Relaxed point defects in GaSb (F-43m)

Each is one defect in a periodic cell, named by the atoms that it adds and removes. Nearby atoms may have rearranged, and its site needn't be the most stable one. Unless it was free, the lattice is the bulk crystal's, which may come from another functional.

One Sb vacancy (Ga27Sb26, charge -3), loosely relaxed in r2SCAN+rVV10:
53
Lattice="9.1555 0 -9.1555 0 9.1555 -9.1555 9.1555 9.1555 0" pbc="T T T"
Ga 15.259 15.292 -18.248
Ga 11.713 11.843 -17.887
Ga 9.734 9.649 -17.768
Sb 13.62 13.624 -16.88
Sb 16.874 16.877 -16.83
Ga 11.653 9.606 -15.792
Ga 9.595 11.877 -15.679
Ga 6.134 9.139 -15.263
Ga 15.156 12.182 -15.257
Ga 12.216 15.197 -15.264
Ga 9.111 6.133 -15.227
Sb 13.573 10.528 -13.899
Sb 10.717 7.695 -13.811
Sb 7.715 10.701 -13.826
Sb 10.607 13.653 -13.82
Sb 16.762 13.663 -13.743
Sb 13.731 16.761 -13.747
Ga 12.227 12.184 -12.309
Ga 12.158 6.138 -12.204
Ga 3.068 9.137 -12.179
Ga 9.147 9.133 -12.246
Ga 15.262 9.323 -12.214
Ga 15.255 15.22 -12.225
Ga 9.223 15.31 -12.197
Ga 9.126 3.035 -12.132
Sb 7.614 7.609 -10.699
Sb 13.769 7.64 -10.713
Sb 10.686 10.677 -10.708
Sb 13.745 13.664 -10.706
Sb 7.646 13.768 -10.669
Sb 10.737 4.496 -10.607
Sb 4.489 10.709 -10.594
Sb 10.658 16.871 -10.59
Sb 16.942 10.538 -10.536
Ga 6.194 3.028 -9.187
Ga 3.108 6.132 -9.197
Ga 9.137 6.057 -9.178
Ga 6.073 9.142 -9.167
Ga 12.217 9.143 -9.171
Ga 9.173 12.211 -9.151
Sb 7.721 4.487 -7.575
Sb 10.679 7.604 -7.64
Sb 4.514 7.707 -7.592
Sb 7.618 10.683 -7.632
Sb 13.748 10.684 -7.642
Sb 10.687 13.772 -7.633
Ga 6.117 6.138 -6.152
Ga 9.155 9.149 -6.101
Ga 12.202 12.212 -6.113
Sb 4.576 4.605 -4.587
Sb 7.612 7.644 -4.55
Sb 10.68 10.682 -4.562
Ga 6.114 3.093 -3.047

One Sb vacancy (Ga27Sb26, charge -1), relaxed in r2SCAN+rVV10:
53
Lattice="9.1555 0 -9.1555 0 9.1555 -9.1555 9.1555 9.1555 0" pbc="T T T"
Ga 9.681 9.478 -17.814
Sb 13.771 13.711 -16.757
Sb 16.883 16.866 -16.793
Ga 11.642 9.533 -15.808
Ga 12.206 15.23 -15.271
Ga 15.247 18.266 -15.282
Ga 18.257 15.241 -15.217
Sb 13.559 10.451 -13.912
Sb 10.673 7.717 -13.844
Sb 7.603 10.635 -13.713
Sb 16.764 13.635 -13.725
Sb 10.722 13.717 -13.694
Sb 13.744 16.734 -13.736
Ga 12.19 6.185 -12.267
Ga 12.265 12.087 -12.267
Ga 9.163 9.107 -12.194
Ga 15.264 9.248 -12.213
Ga 15.256 15.178 -12.214
Ga 9.185 15.33 -12.159
Ga 12.197 18.257 -12.229
Sb 10.653 4.553 -10.726
Sb 7.618 7.573 -10.694
Sb 13.746 7.635 -10.697
Sb 4.604 10.631 -10.717
Sb 10.672 10.672 -10.679
Sb 13.75 13.634 -10.703
Sb 7.653 13.763 -10.665
Sb 10.69 16.855 -10.59
Sb 16.95 10.473 -10.519
Ga 9.162 6.071 -9.16
Ga 12.208 9.137 -9.161
Ga 15.315 12.095 -9.209
Ga 12.265 15.241 -9.204
Ga 15.313 6.176 -9.138
Ga 6.122 9.113 -9.148
Ga 9.174 12.216 -9.139
Sb 7.601 4.551 -7.663
Sb 10.681 7.603 -7.638
Sb 4.471 7.73 -7.634
Sb 7.637 10.673 -7.637
Sb 13.726 10.675 -7.627
Sb 10.682 13.776 -7.634
Ga 6.052 6.185 -6.124
Ga 9.16 9.136 -6.109
Ga 6.043 12.089 -6.052
Ga 12.188 12.216 -6.123
Ga 9.074 3.144 -5.996
Sb 4.557 4.608 -4.604
Sb 7.627 7.633 -4.571
Sb 10.687 10.672 -4.585
Ga 6.107 3.137 -3.055
Ga 9.101 12.098 -3.003
Ga 3.155 3.139 -0.098

One Sb vacancy (Ga27Sb26, charge -4, atomic moments summing to 0.6 μB), relaxed in r2SCAN+rVV10:
53
Lattice="9.1555 0 -9.1555 0 9.1555 -9.1555 9.1555 9.1555 0" pbc="T T T"
Ga 15.258 15.3 -18.231
Ga 11.756 11.751 -17.907
Ga 9.734 9.693 -17.75
Sb 13.614 13.624 -16.901
Sb 16.88 16.896 -16.834
Ga 11.656 9.638 -15.806
Ga 9.567 11.766 -15.684
Ga 15.154 12.19 -15.271
Ga 12.194 15.168 -15.278
Ga 9.108 6.142 -15.227
Ga 6.131 9.119 -15.245
Sb 13.573 10.548 -13.901
Sb 10.717 7.722 -13.823
Sb 7.681 10.705 -13.794
Sb 10.573 13.633 -13.845
Sb 13.716 16.731 -13.757
Sb 16.771 13.658 -13.748
Ga 12.208 12.191 -12.316
Ga 12.142 6.148 -12.207
Ga 3.082 9.122 -12.181
Ga 9.131 9.12 -12.243
Ga 15.261 9.328 -12.213
Ga 15.251 15.203 -12.224
Ga 9.248 15.31 -12.202
Ga 9.142 3.046 -12.122
Sb 7.63 7.577 -10.689
Sb 13.766 7.652 -10.711
Sb 10.673 10.681 -10.71
Sb 13.732 13.658 -10.7
Sb 7.645 13.794 -10.674
Sb 10.77 4.49 -10.593
Sb 4.53 10.708 -10.627
Sb 10.651 16.898 -10.582
Sb 16.939 10.56 -10.533
Ga 6.195 3.041 -9.171
Ga 9.156 6.028 -9.162
Ga 3.104 6.143 -9.201
Ga 6.081 9.12 -9.182
Ga 12.218 9.158 -9.169
Ga 9.164 12.224 -9.156
Sb 10.677 7.616 -7.639
Sb 4.504 7.725 -7.592
Sb 7.613 10.683 -7.644
Sb 13.753 10.687 -7.627
Sb 10.686 13.782 -7.634
Sb 7.727 4.486 -7.547
Ga 6.118 6.144 -6.166
Ga 3.053 3.071 -6.106
Ga 9.153 9.162 -6.096
Sb 4.581 4.627 -4.58
Sb 10.693 10.688 -4.556
Sb 7.614 7.654 -4.547
Ga 6.117 3.08 -3.045

One Sb vacancy (Ga27Sb26, charge -2, atomic moments summing to 0.5 μB), loosely relaxed in r2SCAN+rVV10:
53
Lattice="9.1555 0 -9.1555 0 9.1555 -9.1555 9.1555 9.1555 0" pbc="T T T"
Ga 15.283 15.32 -18.265
Ga 11.978 11.938 -18.106
Ga 9.715 9.644 -17.796
Sb 13.681 13.643 -16.84
Sb 16.887 16.887 -16.817
Ga 11.618 9.686 -15.825
Ga 9.377 11.965 -15.44
Ga 12.214 15.19 -15.266
Ga 15.271 18.281 -15.266
Ga 9.109 6.118 -15.226
Ga 15.178 12.143 -15.239
Sb 13.562 10.494 -13.912
Sb 10.695 7.727 -13.837
Sb 10.645 13.665 -13.769
Sb 7.641 10.668 -13.749
Sb 16.767 13.646 -13.735
Sb 13.738 16.735 -13.748
Ga 12.243 12.145 -12.29
Ga 12.17 6.174 -12.232
Ga 9.143 9.12 -12.216
Ga 15.261 9.307 -12.213
Ga 15.255 15.193 -12.219
Ga 9.208 15.326 -12.183
Ga 12.224 18.271 -12.205
Ga 18.282 12.153 -12.146
Sb 7.62 7.574 -10.691
Sb 13.758 7.646 -10.702
Sb 4.566 10.67 -10.672
Sb 10.678 10.673 -10.698
Sb 13.745 13.647 -10.699
Sb 7.653 13.776 -10.664
Sb 10.718 4.502 -10.648
Sb 10.67 16.876 -10.588
Sb 16.945 10.519 -10.526
Ga 9.151 6.043 -9.165
Ga 3.104 6.117 -9.199
Ga 6.103 9.13 -9.168
Ga 12.205 9.141 -9.161
Ga 15.329 12.149 -9.184
Ga 9.174 12.212 -9.149
Sb 7.679 4.495 -7.595
Sb 10.682 7.59 -7.636
Sb 4.481 7.741 -7.617
Sb 7.631 10.676 -7.636
Sb 13.733 10.675 -7.63
Sb 10.684 13.773 -7.634
Ga 6.084 6.176 -6.139
Ga 9.163 9.141 -6.109
Ga 12.193 12.213 -6.117
Sb 4.56 4.617 -4.6
Sb 7.618 7.648 -4.557
Sb 10.689 10.67 -4.572
Ga 6.108 3.137 -3.051

One Ga vacancy (Ga26Sb27, charge -3), relaxed in r2SCAN+rVV10:
53
Lattice="9.1555 0 -9.1555 0 9.1555 -9.1555 9.1555 9.1555 0" pbc="T T T"
Ga 12.102 12.103 -18.252
Ga 15.302 15.316 -18.191
Sb 10.389 10.438 -17.087
Sb 16.911 16.972 -16.91
Sb 13.699 13.684 -16.823
Ga 12.091 9.273 -15.378
Ga 9.223 12.103 -15.369
Ga 12.203 15.207 -15.26
Ga 18.194 15.313 -15.307
Ga 15.284 18.225 -15.289
Ga 15.227 12.199 -15.238
Sb 10.665 7.644 -13.786
Sb 7.608 10.699 -13.765
Sb 10.64 13.686 -13.763
Sb 13.721 10.615 -13.744
Sb 16.81 13.689 -13.717
Sb 13.729 16.755 -13.737
Ga 12.2 6.165 -12.198
Ga 9.144 9.162 -12.237
Ga 6.128 12.243 -12.189
Ga 12.228 12.2 -12.24
Ga 15.26 15.213 -12.212
Ga 9.28 15.321 -12.154
Ga 12.185 18.225 -12.174
Ga 15.36 9.283 -12.103
Ga 18.245 12.121 -12.114
Sb 10.696 4.568 -10.699
Sb 7.626 7.625 -10.687
Sb 13.782 7.649 -10.668
Sb 4.557 10.701 -10.703
Sb 10.68 10.684 -10.685
Sb 13.756 13.687 -10.66
Sb 7.643 13.808 -10.668
Sb 10.569 16.971 -10.542
Sb 17.046 10.48 -10.412
Ga 12.172 15.308 -9.269
Ga 9.156 6.074 -9.156
Ga 6.079 9.16 -9.164
Ga 15.349 12.121 -9.214
Ga 9.155 12.233 -9.156
Ga 12.231 9.164 -9.146
Sb 7.615 4.568 -7.613
Sb 4.533 7.642 -7.64
Sb 10.682 7.627 -7.627
Sb 7.628 10.684 -7.629
Sb 13.755 10.701 -7.608
Sb 10.67 13.801 -7.643
Ga 3.033 3.087 -6.116
Ga 6.119 6.164 -6.103
Ga 9.166 9.164 -6.075
Sb 4.579 4.618 -4.576
Sb 7.647 7.651 -4.521
Sb 10.702 10.698 -4.546

One interstitial Sb atom (Ga27Sb28, charge +1), relaxed in r2SCAN+rVV10:
55
Lattice="9.1555 0 -9.1555 0 9.1555 -9.1555 9.1555 9.1555 0" pbc="T T T"
Sb 13.812 13.845 -16.876
Sb 16.677 16.702 -16.92
Sb 9.758 9.693 -16.003
Sb 11.728 11.626 -16.02
Sb 13.731 16.785 -13.767
Sb 10.632 7.551 -13.714
Sb 7.502 10.66 -13.714
Sb 13.804 10.751 -13.702
Sb 10.703 13.839 -13.689
Sb 16.78 13.756 -13.744
Ga 9.129 9.168 -12.226
Ga 12.198 12.239 -12.188
Ga 15.253 15.275 -12.223
Sb 13.679 7.652 -10.769
Sb 7.615 13.721 -10.77
Sb 10.68 4.549 -10.693
Sb 7.647 7.619 -10.7
Sb 4.596 10.622 -10.75
Sb 10.654 10.699 -10.716
Sb 16.789 10.704 -10.706
Sb 13.752 13.746 -10.681
Sb 10.736 16.796 -10.719
Ga 9.177 6.097 -9.176
Ga 6.147 9.161 -9.189
Ga 12.184 9.166 -9.208
Ga 9.132 12.23 -9.203
Ga 15.252 12.192 -9.161
Ga 12.202 15.245 -9.17
Sb 7.648 4.564 -7.666
Sb 4.637 7.594 -7.697
Sb 10.675 7.651 -7.666
Sb 7.629 10.709 -7.662
Sb 13.708 10.672 -7.67
Sb 10.658 13.738 -7.669
Ga 12.225 6.138 -6.165
Ga 15.228 9.105 -6.188
Ga 12.179 12.196 -6.16
Ga 6.132 12.272 -6.16
Ga 9.089 15.249 -6.181
Ga 6.128 6.077 -6.128
Ga 9.145 9.169 -6.144
Ga 3.231 8.984 -6.003
Ga 9.032 3.173 -5.913
Sb 4.552 4.568 -4.647
Sb 7.633 7.634 -4.622
Sb 10.66 10.694 -4.618
Ga 6.016 3.062 -3.073
Ga 3.05 6.033 -3.08
Ga 6.145 9.125 -3.066
Ga 12.196 9.158 -3.132
Ga 9.15 12.217 -3.087
Ga 9.134 6.169 -3.035
Ga 3.193 3.069 -0.161
Ga 6.082 6.107 -0.185
Ga 9.133 9.087 -0.128

One interstitial Sb atom (Ga27Sb28, charge +3), relaxed in r2SCAN+rVV10:
55
Lattice="9.1555 0 -9.1555 0 9.1555 -9.1555 9.1555 9.1555 0" pbc="T T T"
Sb 13.72 13.74 -16.858
Sb 10.656 10.68 -16.793
Sb 16.788 16.793 -16.789
Ga 12.145 9.134 -15.291
Sb 10.674 7.63 -13.712
Sb 13.716 10.599 -13.72
Sb 7.606 10.702 -13.716
Sb 10.583 13.74 -13.718
Sb 13.696 13.727 -13.693
Sb 16.848 13.736 -13.726
Sb 13.722 16.861 -13.725
Ga 9.153 9.179 -12.251
Ga 9.176 3.023 -12.155
Ga 12.204 6.111 -12.2
Ga 6.23 6.229 -12.066
Ga 15.291 9.134 -12.148
Ga 12.07 12.095 -12.06
Sb 10.673 4.611 -10.676
Sb 13.714 7.632 -10.676
Sb 4.574 10.702 -10.684
Sb 16.788 10.684 -10.662
Sb 7.604 13.736 -10.686
Sb 10.658 16.804 -10.659
Sb 7.693 7.742 -10.597
Sb 10.582 10.615 -10.571
Sb 13.716 13.744 -10.573
Ga 12.152 3.021 -9.176
Ga 6.142 3.017 -9.112
Ga 9.148 6.083 -9.14
Ga 2.99 6.162 -9.099
Ga 6.042 9.181 -9.135
Ga 12.259 9.174 -9.141
Ga 18.296 9.158 -9.147
Ga 9.14 12.276 -9.136
Sb 10.598 7.744 -7.686
Sb 7.697 10.63 -7.691
Sb 7.616 4.611 -7.612
Sb 4.579 7.639 -7.608
Sb 13.722 10.703 -7.6
Sb 10.684 13.734 -7.597
Ga 12.074 6.226 -6.229
Ga 6.197 12.109 -6.205
Ga 6.144 0.023 -6.137
Ga 9.118 3.015 -6.138
Ga 3.062 3.073 -6.076
Ga 0.019 6.15 -6.13
Ga 6.087 6.109 -6.084
Ga 9.141 9.181 -6.036
Sb 4.57 4.601 -4.563
Sb 7.611 7.637 -4.576
Sb 10.689 10.705 -4.572
Ga 6.082 3.07 -3.053
Ga 3.002 0.026 -2.999
Ga 9.108 6.159 -2.994
Ga 6.133 6.149 -0.023

One interstitial Sb atom (Ga27Sb28, charge -1), relaxed in r2SCAN+rVV10:
55
Lattice="9.1555 0 -9.1555 0 9.1555 -9.1555 9.1555 9.1555 0" pbc="T T T"
Ga 15.23 15.232 -18.244
Sb 10.652 10.665 -16.763
Sb 13.652 13.661 -16.787
Sb 16.802 16.826 -16.813
Ga 12.178 9.134 -15.238
Ga 9.112 12.154 -15.229
Ga 15.233 12.192 -15.236
Ga 18.247 15.238 -15.247
Ga 12.177 15.259 -15.217
Sb 14.74 16.187 -14.719
Sb 10.609 13.658 -13.751
Sb 10.637 7.607 -13.724
Sb 7.623 10.722 -13.651
Sb 13.705 10.656 -13.71
Sb 16.8 13.657 -13.666
Sb 12.707 16.189 -12.659
Ga 6.103 6.076 -12.158
Ga 12.163 6.103 -12.168
Ga 9.133 9.127 -12.178
Ga 15.232 9.135 -12.18
Ga 12.176 12.191 -12.184
Ga 9.156 15.228 -12.167
Sb 10.658 4.536 -10.658
Sb 7.607 7.611 -10.654
Sb 10.657 10.661 -10.66
Sb 16.758 10.667 -10.658
Sb 13.716 7.608 -10.641
Sb 4.603 10.719 -10.641
Sb 13.75 13.65 -10.617
Sb 7.612 13.745 -10.63
Sb 10.602 16.815 -10.603
Ga 12.175 15.227 -9.163
Ga 9.125 0.022 -9.135
Ga 9.136 6.056 -9.12
Ga 6.08 9.128 -9.13
Ga 12.178 9.129 -9.13
Ga 15.227 12.144 -9.109
Ga 3.033 12.154 -9.143
Ga 9.131 12.182 -9.129
Sb 7.596 4.535 -7.602
Sb 4.537 7.605 -7.622
Sb 10.664 7.613 -7.591
Sb 7.598 10.664 -7.604
Sb 13.648 10.717 -7.614
Sb 10.639 13.745 -7.618
Ga 6.13 0.237 -6.12
Ga 3.01 3.107 -6.089
Ga 6.089 6.101 -6.091
Ga 9.123 9.127 -6.081
Sb 4.55 4.597 -4.551
Sb 10.633 10.719 -4.607
Sb 7.615 7.606 -4.537
Ga 2.966 0.237 -2.973
Ga 6.092 3.107 -3.01
Ga 9.148 12.154 -3.031

One interstitial Sb atom (Ga27Sb28, charge -3), loosely relaxed in r2SCAN+rVV10:
55
Lattice="9.1555 0 -9.1555 0 9.1555 -9.1555 9.1555 9.1555 0" pbc="T T T"
Ga 12.195 12.244 -18.248
Sb 10.645 10.645 -16.798
Sb 16.828 16.712 -16.823
Sb 13.721 13.787 -16.688
Ga 9.104 12.132 -15.251
Ga 12.314 15.36 -15.022
Ga 6.634 8.385 -14.612
Sb 10.599 13.644 -13.765
Sb 16.827 13.653 -13.752
Sb 10.595 7.629 -13.723
Sb 7.613 10.639 -13.735
Sb 13.662 10.661 -13.72
Ga 6.665 6.723 -12.907
Sb 13.289 15.724 -12.481
Ga 12.16 6.094 -12.227
Ga 3.093 9.095 -12.18
Ga 9.107 15.169 -12.199
Ga 9.16 9.225 -12.101
Ga 12.132 12.188 -12.137
Sb 10.646 4.554 -10.683
Sb 7.649 7.624 -10.657
Sb 13.691 7.619 -10.679
Sb 16.802 10.627 -10.722
Sb 7.573 13.655 -10.68
Sb 10.607 16.733 -10.659
Sb 4.538 10.679 -10.639
Sb 10.69 10.662 -10.597
Sb 13.749 13.621 -10.635
Ga 6.063 9.095 -9.159
Ga 15.283 12.13 -9.224
Ga 12.151 15.11 -9.193
Ga 9.121 18.247 -9.166
Ga 9.135 6.083 -9.131
Ga 12.242 9.189 -9.066
Ga 9.115 12.16 -9.109
Sb 7.613 4.517 -7.661
Sb 4.506 7.548 -7.663
Sb 10.695 7.537 -7.617
Sb 7.587 10.599 -7.602
Sb 13.916 10.643 -7.617
Sb 10.691 13.656 -7.603
Ga 12.237 12.077 -6.191
Ga 6.062 6.031 -6.134
Ga 3.015 9.099 -6.109
Ga 9.164 9.076 -6.095
Ga 6.076 12.161 -6.09
Ga 9.173 15.158 -6.139
Sb 13.291 8.806 -5.523
Sb 4.508 4.529 -4.603
Sb 7.587 7.557 -4.591
Sb 10.668 10.643 -4.567
Ga 6.049 2.994 -3.079
Ga 6.07 9.115 -3.078
Ga 9.155 12.153 -3.077
Ga 6.074 6.07 -0.006

One interstitial Sb atom (Ga27Sb28, charge +2, atomic moments summing to 0.5 μB), loosely relaxed in r2SCAN+rVV10:
55
Lattice="9.1555 0 -9.1555 0 9.1555 -9.1555 9.1555 9.1555 0" pbc="T T T"
Sb 13.726 13.756 -16.894
Sb 10.648 10.699 -16.794
Sb 16.789 16.782 -16.786
Ga 12.157 9.175 -15.285
Ga 15.28 18.299 -15.278
Sb 10.689 7.663 -13.709
Sb 13.723 10.633 -13.714
Sb 7.596 10.682 -13.726
Sb 13.695 13.626 -13.744
Sb 10.552 13.76 -13.715
Sb 16.888 13.755 -13.727
Sb 13.714 16.823 -13.726
Ga 12.207 6.122 -12.201
Ga 9.137 9.172 -12.228
Ga 12.162 18.302 -12.162
Ga 6.176 6.156 -12.101
Ga 15.294 9.167 -12.148
Ga 12.054 12.154 -12.04
Sb 10.677 4.618 -10.674
Sb 13.714 7.659 -10.685
Sb 4.563 10.685 -10.692
Sb 7.596 13.738 -10.691
Sb 7.656 7.699 -10.628
Sb 10.581 10.627 -10.575
Sb 16.796 10.706 -10.647
Sb 10.656 16.784 -10.648
Sb 13.714 13.754 -10.545
Ga 9.141 0 -9.142
Ga 6.126 3.03 -9.095
Ga 9.14 6.098 -9.145
Ga 3.009 6.154 -9.076
Ga 6.055 9.175 -9.147
Ga 12.239 9.176 -9.134
Ga 9.151 12.292 -9.136
Sb 10.605 7.722 -7.674
Sb 7.711 10.63 -7.705
Sb 7.615 4.616 -7.607
Sb 4.578 7.662 -7.596
Sb 13.731 10.684 -7.592
Sb 10.699 13.741 -7.584
Ga 12.084 6.179 -6.21
Ga 6.239 12.15 -6.232
Ga 9.104 3.026 -6.121
Ga 3.067 3.058 -6.071
Ga 6.087 6.121 -6.081
Ga 0.051 6.155 -6.12
Ga 9.146 9.179 -6.042
Sb 4.571 4.601 -4.561
Sb 7.6 7.656 -4.569
Sb 10.696 10.69 -4.559
Ga 6.082 3.056 -3.055
Ga 0.032 3.032 -3.008
Ga 9.084 6.157 -2.999
Ga 3.007 3.027 -0.029
Ga 6.129 6.155 -0.049

One interstitial Sb atom (Ga27Sb28, charge -2, atomic moments summing to 0.5 μB), loosely relaxed in r2SCAN+rVV10:
55
Lattice="9.1555 0 -9.1555 0 9.1555 -9.1555 9.1555 9.1555 0" pbc="T T T"
Ga 12.207 12.213 -18.274
Ga 18.286 18.272 -18.283
Sb 10.675 10.646 -16.778
Sb 16.842 16.688 -16.828
Sb 13.731 13.751 -16.722
Ga 9.122 12.132 -15.251
Ga 12.171 9.104 -15.214
Ga 12.21 15.27 -15.145
Ga 6.628 8.372 -14.64
Sb 16.839 13.642 -13.765
Sb 10.582 7.622 -13.71
Sb 7.599 10.639 -13.736
Sb 13.689 10.66 -13.693
Sb 10.621 13.625 -13.718
Ga 6.647 6.704 -12.929
Sb 13.232 15.73 -12.573
Ga 12.161 6.106 -12.219
Ga 9.116 15.183 -12.189
Ga 12.121 18.258 -12.162
Ga 9.134 9.211 -12.099
Ga 12.205 12.203 -12.093
Sb 10.665 4.555 -10.674
Sb 7.612 7.605 -10.65
Sb 13.701 7.624 -10.68
Sb 4.53 10.643 -10.669
Sb 16.818 10.628 -10.704
Sb 7.567 13.655 -10.69
Sb 10.688 10.671 -10.62
Sb 13.812 13.682 -10.615
Sb 10.601 16.717 -10.607
Ga 15.297 12.135 -9.204
Ga 12.184 15.115 -9.16
Ga 9.139 6.072 -9.141
Ga 6.037 9.084 -9.141
Ga 12.261 9.221 -9.096
Ga 9.107 12.156 -9.132
Sb 10.677 7.598 -7.653
Sb 7.634 4.528 -7.635
Sb 4.504 7.559 -7.616
Sb 7.576 10.606 -7.618
Sb 13.925 10.646 -7.6
Sb 10.689 13.642 -7.628
Ga 12.256 12.117 -6.2
Ga 6.081 6.042 -6.116
Ga 9.151 9.106 -6.09
Ga 6.079 12.153 -6.086
Ga 9.195 15.145 -6.144
Sb 13.237 8.726 -5.558
Sb 4.512 4.55 -4.592
Sb 7.609 7.567 -4.582
Sb 10.665 10.685 -4.585
Ga 6.037 2.995 -3.083
Ga 6.096 9.113 -3.062
Ga 9.16 12.168 -3.052
Ga 6.077 6.072 -0.016

Sb in place of one Ga atom (Ga63Sb65, charge +2), relaxed in r2SCAN+rVV10:
128
Lattice="-12.2073 0 12.2073 0 12.2073 12.2073 -12.2073 12.2073 0" pbc="T T T"
Ga -3.105 3.099 0.044
Ga -6.109 6.106 0.015
Ga -9.112 9.106 0.058
Ga -3.09 0.044 3.092
Ga -6.111 3.055 3.062
Ga -0.047 3.099 3.106
Ga -9.139 6.082 3.069
Ga -3.064 6.103 3.063
Ga -12.147 9.105 3.096
Ga -6.091 9.132 3.069
Ga -9.1 12.141 3.109
Sb -4.58 4.575 4.579
Sb -7.626 7.621 4.582
Sb -10.676 10.673 4.613
Sb -13.732 13.731 4.606
Ga -6.104 0.011 6.104
Ga -9.144 3.056 6.095
Ga -3.065 3.057 6.113
Ga -12.192 6.106 6.099
Ga -6.104 6.093 6.104
Ga -0.014 6.106 6.109
Ga -9.137 9.132 6.118
Ga -3.069 9.131 6.09
Ga -15.257 9.161 6.112
Ga -12.206 12.204 6.129
Ga -6.104 12.187 6.104
Ga -9.161 15.256 6.12
Sb -7.628 4.574 7.628
Sb -10.68 7.629 7.635
Sb -4.581 7.621 7.626
Sb -13.734 10.679 7.637
Sb -7.631 10.68 7.633
Sb -16.783 13.731 7.634
Sb -10.679 13.733 7.639
Sb -13.732 16.78 7.631
Ga -9.116 0.044 9.117
Ga -12.161 3.099 9.101
Ga -6.097 3.056 9.145
Ga -9.144 6.104 9.145
Ga -3.069 6.082 9.14
Ga -6.116 9.132 9.139
Ga -0.057 9.105 9.113
Ga -3.106 12.141 9.099
Ga -15.258 6.117 9.157
Ga -18.302 9.161 9.158
Ga -12.202 9.155 9.158
Ga -15.257 12.208 9.159
Ga -9.159 12.198 9.16
Ga -12.213 15.252 9.16
Ga -6.119 15.255 9.161
Ga -9.161 18.296 9.161
Sb -10.683 4.598 10.683
Sb -13.734 7.636 10.681
Sb -7.633 7.628 10.681
Sb -16.778 10.679 10.682
Sb -10.683 10.681 10.683
Sb -4.609 10.672 10.677
Sb -19.813 13.731 10.685
Sb -13.732 13.73 10.683
Sb -7.637 13.733 10.68
Sb -16.785 16.779 10.683
Sb -10.68 16.775 10.681
Sb -13.738 19.8 10.677
Sb -12.21 0.028 12.206
Ga -9.105 3.099 12.165
Ga -12.207 6.123 12.207
Ga -6.098 6.106 12.194
Ga -3.094 9.105 12.152
Ga -15.257 9.155 12.213
Ga -9.158 9.154 12.202
Ga -18.288 12.204 12.209
Ga -12.207 12.205 12.208
Ga -6.126 12.203 12.205
Ga -15.257 15.252 12.202
Ga -9.159 15.251 12.212
Ga -12.207 18.283 12.208
Sb -13.732 4.598 13.732
Sb -16.781 7.629 13.735
Sb -10.68 7.636 13.734
Sb -19.804 10.673 13.739
Sb -13.732 10.681 13.732
Sb -7.636 10.679 13.733
Sb -16.778 13.733 13.736
Sb -10.682 13.73 13.732
Sb -4.602 13.729 13.73
Sb -19.82 16.803 13.75
Sb -13.734 16.775 13.734
Sb -7.63 16.779 13.732
Sb -16.791 19.831 13.748
Sb -10.676 19.8 13.738
Sb -13.829 22.776 13.835
Sb -22.761 13.844 13.865
Ga -9.157 6.117 15.258
Ga -12.213 9.154 15.256
Ga -6.113 9.161 15.257
Ga -15.257 12.198 15.255
Ga -9.158 12.208 15.256
Ga -18.296 15.256 15.255
Ga -12.202 15.252 15.255
Ga -15.253 18.296 15.253
Sb -13.734 7.628 16.781
Sb -16.783 10.68 16.783
Sb -10.681 10.679 16.777
Sb -13.735 13.732 16.775
Sb -7.632 13.731 16.782
Sb -19.824 13.753 16.799
Sb -22.872 16.803 16.803
Sb -16.785 16.789 16.785
Sb -10.682 16.779 16.784
Sb -19.834 19.841 16.788
Sb -13.748 19.831 16.79
Sb -16.793 22.883 16.794
Ga -9.158 9.161 18.302
Ga -12.209 12.202 18.285
Ga -15.253 15.255 18.295
Ga -18.311 18.31 18.311
Sb -13.737 10.672 19.803
Sb -10.684 13.728 19.81
Sb -16.798 13.753 19.823
Sb -19.836 16.789 19.837
Sb -13.75 16.804 19.818
Sb -22.874 19.831 19.832
Sb -16.788 19.84 19.834
Sb -19.828 22.883 19.829
Sb -13.862 13.847 22.758
Sb -22.79 22.777 22.791
Sb -16.803 16.804 22.872
Sb -19.832 19.831 22.874
